Relaxed structures from a DFT study of N on O's site in amorphous In2O3

They can include metastable forms and reference structures, such as a clean host or a free molecule. Learned potentials proposed many of the starting structures, and made any amorphous part.

A periodic cell (In72NO107, charge -1), relaxed in r2SCAN:
180
Lattice="13.5484 0 0 0 13.5484 0 0 0 13.5484" pbc="T T T"
In 0.461 2.574 0.129
O 5.249 4.739 0.088
In 9.614 6.38 0.141
In 3.888 11.306 0.335
O 10.997 10.885 0.502
In 12.869 6.63 0.625
In 11.291 3.711 0.742
O 0.781 11.378 0.745
O 1.091 0.762 0.95
O 9.818 8.314 1.046
O 12.855 8.737 1.005
O 2.785 9.557 1.087
In 12.458 12.215 1.203
In 6.795 5.462 1.348
N 2.976 6.356 1.341
In 4.309 8.036 1.299
O 5.728 11.133 1.336
In 9.197 10.4 1.425
O 4.428 2.333 1.518
O 11.13 5.72 1.519
In 9.348 0.758 1.605
In 3.01 0.681 1.741
O 8.279 12.502 1.692
In 3.771 4.46 1.786
O 6.267 7.421 1.824
O 13.033 3.077 1.996
O 10.33 2.579 2.201
O 8.637 5.236 2.167
O 3.148 12.164 2.231
O 0.264 6.114 2.339
O 11.262 13.523 2.332
O 7.797 1.992 2.494
In 1.694 10.736 2.68
O 5.598 4.504 2.922
O 2.248 3.76 3.043
In 12.294 9.258 2.966
O 13.178 11.284 3.047
In 6.69 11.996 3.037
In 1.872 7.158 3.092
O 7.952 10.15 3.119
O 5.418 0.076 3.238
In 5.892 2.117 3.165
In 10.122 6.429 3.27
In 11.976 1.745 3.357
In 0.3 4.405 3.438
O 3.694 8.152 3.396
In 7.06 8.307 3.454
In 8.926 3.47 3.563
O 0.801 8.939 3.617
O 10.749 10.542 3.676
O 2.688 0.815 3.841
O 11.722 7.543 3.977
O 8.744 7.544 4.332
In 3.803 12.606 4.273
O 5.368 10.943 4.358
O 10.25 4.814 4.556
In 2.913 2.733 4.67
O 12.798 3.201 4.729
O 2.639 10.797 4.674
In 12.096 12.08 4.657
O 12.801 0.455 4.785
O 4.925 2.451 4.938
O 7.354 3.814 4.942
O 1.005 6.136 4.912
In 9.139 10.747 4.924
O 10.044 1.997 4.978
In 5.797 5.296 4.989
O 5.958 7.485 5.028
O 7.81 12.467 4.96
In 4.319 9.168 5.062
O 3.841 4.841 5.546
In 1.08 9.634 5.641
In 12.617 6.852 5.686
In 9.131 0.389 5.923
In 11.201 3.673 6.005
O 13.521 11.323 5.993
O 10.414 12.206 5.994
O 7.842 9.723 6.144
O 1.616 2.666 6.239
In 6.163 11.493 6.209
In 2.603 6.233 6.338
O 2.646 8.331 6.305
O 4.663 13.094 6.294
In 8.225 7.533 6.351
In 13.539 1.3 6.496
O 13.062 8.599 6.634
In 5.487 1.612 6.685
O 7.519 1.354 6.944
O 7.103 5.778 6.914
O 5.012 9.825 6.944
In 7.809 3.714 6.971
O 12.205 5.366 7.053
O 10.261 7.446 7.057
O 12.306 2.659 7.574
O 9.736 3.931 7.617
O 1.454 0.267 7.78
O 5.946 3.435 7.783
In 2.632 3.15 7.948
O 1.73 5.169 7.892
In 0.455 11.842 7.931
In 11.477 8.995 8.03
O 7.088 12.008 7.972
In 3.39 13.114 7.966
O 12.554 13.412 7.997
O 9.696 0.499 8.119
O 2.422 11.029 8.127
O 4.024 1.607 8.166
In 3.524 8.95 8.212
O 4.188 6.83 8.258
In 7.797 10.078 8.279
O 9.867 10.4 8.322
In 10.849 12.264 8.328
O 7.727 7.976 8.391
In 10.56 5.931 8.511
In 13.383 4.405 8.609
In 6.209 6.402 8.766
In 7.727 0.213 8.883
O 12.503 10.662 8.853
In 10.608 2.395 9.01
O 1.072 2.79 9.37
O 11.89 7.468 9.398
O 1.829 8.067 9.446
In 2.662 6.102 9.646
In 0.266 0.846 9.697
O 3.498 4 9.674
O 11.525 4.367 9.676
In 5.419 3.038 9.762
O 4.209 9.733 9.982
O 3.698 12.901 9.982
O 6.33 1.173 10.094
O 9.146 6.04 10.1
O 0.788 12.321 10.208
O 11.91 1.418 10.284
O 8.94 2.6 10.291
In 2.705 11.111 10.286
O 6.362 4.864 10.364
O 0.431 5.592 10.418
O 7.531 9.98 10.368
In 0.072 7.746 10.54
In 8.488 7.971 10.499
O 6.377 7.545 10.623
O 10.801 12.269 10.618
O 8.115 12.915 10.79
In 12.621 11.332 10.907
In 2.441 2.902 11.182
In 8.374 4.454 11.331
O 9.99 9.195 11.317
In 9.11 11.137 11.257
In 5.687 9.515 11.38
In 4.874 0.037 11.49
In 11.994 5.123 11.521
O 3.509 6.022 11.526
O 1.187 1.285 11.646
O 4.393 2.196 11.58
In 8.024 1.272 11.73
O 13.045 9.516 11.751
In 11.288 0.588 12.036
In 5.543 6.259 12.059
O 5.312 11.482 12.156
O 2.286 10.962 12.267
O 11.475 6.972 12.526
O 7.418 3.072 12.617
O 10.173 4.548 12.602
O 0.87 7.448 12.642
O 12.753 12.732 12.62
In 1.371 13.004 12.787
O 7.694 6.05 12.888
O 5.05 8.219 12.898
O 6.342 0.548 12.987
In 2.115 5.82 13.026
In 11.238 9.047 13.009
O 9.505 0.601 13.078
O 12.053 2.164 13.126
O 2.198 3.692 13.117
O 8.241 10.657 13.095
O 13.152 4.715 13.207
In 5.539 2.614 13.286
In 1.06 9.496 13.309
O 3.472 13.352 13.252
In 6.912 12.143 13.496

A periodic cell (In72NO107, charge -1), relaxed in HSE06:
180
Lattice="13.5484 0 0 0 13.5484 0 0 0 13.5484" pbc="T T T"
In 0.444 2.598 0.127
O 5.252 4.755 0.107
In 9.611 6.371 0.141
In 3.876 11.302 0.329
In 12.86 6.618 0.632
O 10.965 10.843 0.556
In 11.28 3.708 0.743
O 0.753 11.37 0.749
O 1.126 0.804 0.914
O 9.752 8.319 0.962
O 12.832 8.719 1.024
O 2.78 9.557 1.071
In 12.423 12.178 1.219
In 4.313 8.04 1.306
In 9.109 10.365 1.328
O 5.719 11.151 1.335
In 6.796 5.49 1.365
N 2.996 6.354 1.352
O 4.438 2.337 1.508
O 11.109 5.725 1.526
In 9.344 0.758 1.587
In 3.019 0.673 1.717
O 8.258 12.508 1.665
In 3.799 4.482 1.836
O 6.271 7.445 1.847
O 13.025 3.055 1.997
O 10.314 2.582 2.199
O 8.621 5.226 2.194
O 3.133 12.159 2.21
O 0.29 6.084 2.319
O 11.257 13.545 2.285
O 7.793 1.969 2.525
In 1.68 10.741 2.67
O 5.612 4.524 2.93
In 12.299 9.239 2.996
In 6.713 11.978 3.039
In 5.88 2.076 3.147
O 2.269 3.764 3.067
In 1.866 7.157 3.083
O 8.008 10.139 3.104
O 13.175 11.287 3.057
O 5.432 0.045 3.235
In 10.124 6.379 3.303
In 11.951 1.738 3.362
In 0.307 4.381 3.415
O 3.673 8.158 3.392
In 7.098 8.306 3.469
In 8.906 3.45 3.578
O 0.802 8.937 3.613
O 2.71 0.789 3.808
O 10.856 10.48 3.884
O 11.743 7.484 3.965
In 3.816 12.582 4.247
O 8.748 7.504 4.351
O 5.391 10.924 4.354
O 10.216 4.78 4.581
O 2.649 10.787 4.643
In 2.902 2.677 4.66
O 12.774 3.22 4.703
In 12.141 12.051 4.727
O 12.779 0.455 4.8
O 4.914 2.428 4.91
O 1.02 6.145 4.903
In 9.159 10.766 4.947
O 10.037 1.988 4.981
O 7.348 3.838 4.968
In 5.806 5.318 4.988
O 5.951 7.493 4.998
O 7.821 12.448 4.956
In 4.321 9.155 5.051
O 3.871 4.869 5.561
In 1.102 9.624 5.63
In 12.649 6.845 5.684
In 9.133 0.39 5.932
In 11.203 3.669 6.012
O 0.049 11.328 6.018
O 10.417 12.239 6.018
O 7.87 9.711 6.142
O 1.615 2.632 6.226
In 6.147 11.487 6.21
In 2.601 6.226 6.328
O 2.648 8.322 6.316
O 4.653 13.082 6.282
In 8.257 7.535 6.372
In 13.526 1.284 6.514
O 13.056 8.607 6.6
In 5.494 1.628 6.664
O 7.505 1.321 6.929
O 7.109 5.807 6.937
O 4.988 9.826 6.924
In 7.815 3.752 6.98
O 12.214 5.372 7.054
O 10.261 7.45 7.1
O 12.3 2.659 7.57
O 9.738 3.931 7.622
O 1.445 0.267 7.798
O 5.978 3.412 7.79
In 2.605 3.135 7.943
O 1.742 5.163 7.888
In 11.503 8.997 8.028
In 0.467 11.835 7.964
O 7.097 11.996 7.951
In 3.384 13.128 7.95
O 12.559 13.396 7.999
O 9.683 0.507 8.132
O 4.01 1.615 8.102
In 3.526 8.956 8.222
O 2.434 11.043 8.159
O 4.211 6.854 8.295
In 7.838 10.09 8.265
O 9.896 10.409 8.308
In 10.847 12.284 8.343
O 7.731 7.998 8.399
In 10.577 5.94 8.531
In 13.383 4.418 8.618
In 6.221 6.437 8.782
In 7.702 0.212 8.86
O 12.516 10.655 8.858
In 10.603 2.4 9.018
O 1.053 2.79 9.36
O 11.913 7.484 9.399
O 1.831 8.035 9.447
In 2.684 6.095 9.638
In 0.254 0.842 9.7
O 3.487 3.977 9.664
O 11.531 4.375 9.682
In 5.423 3.062 9.759
O 4.193 9.726 10.001
O 3.728 12.911 9.959
O 6.323 1.194 10.075
O 9.158 6.061 10.114
O 0.776 12.318 10.209
O 11.892 1.391 10.278
O 8.953 2.629 10.302
O 7.528 9.996 10.344
In 2.732 11.142 10.302
O 6.364 4.885 10.353
O 0.416 5.589 10.42
In 0.088 7.732 10.548
In 8.501 7.993 10.489
O 6.409 7.56 10.648
O 10.807 12.242 10.619
O 8.133 12.946 10.754
In 12.625 11.32 10.908
In 2.425 2.893 11.168
In 9.091 11.156 11.228
In 8.374 4.466 11.331
O 9.967 9.216 11.335
In 5.69 9.523 11.377
In 4.856 0.06 11.487
In 11.981 5.124 11.53
O 3.539 6.031 11.513
O 1.199 1.261 11.614
O 4.382 2.209 11.577
In 8.021 1.285 11.704
O 13.038 9.509 11.761
In 11.295 0.592 12.048
In 5.563 6.276 12.07
O 5.287 11.483 12.155
O 2.255 10.976 12.264
O 11.475 6.968 12.534
O 7.39 3.073 12.576
O 10.159 4.554 12.609
O 12.732 12.719 12.635
O 0.88 7.44 12.661
In 1.349 13.01 12.798
O 7.688 6.034 12.913
O 5.066 8.226 12.908
O 6.33 0.563 12.957
In 2.176 5.851 13.028
In 11.231 9.035 13.009
O 8.186 10.709 13.042
O 9.5 0.637 13.061
O 12.054 2.175 13.114
O 2.133 3.731 13.051
O 13.083 4.706 13.229
O 3.465 13.34 13.242
In 5.526 2.644 13.268
In 1.044 9.497 13.314
In 6.866 12.177 13.498
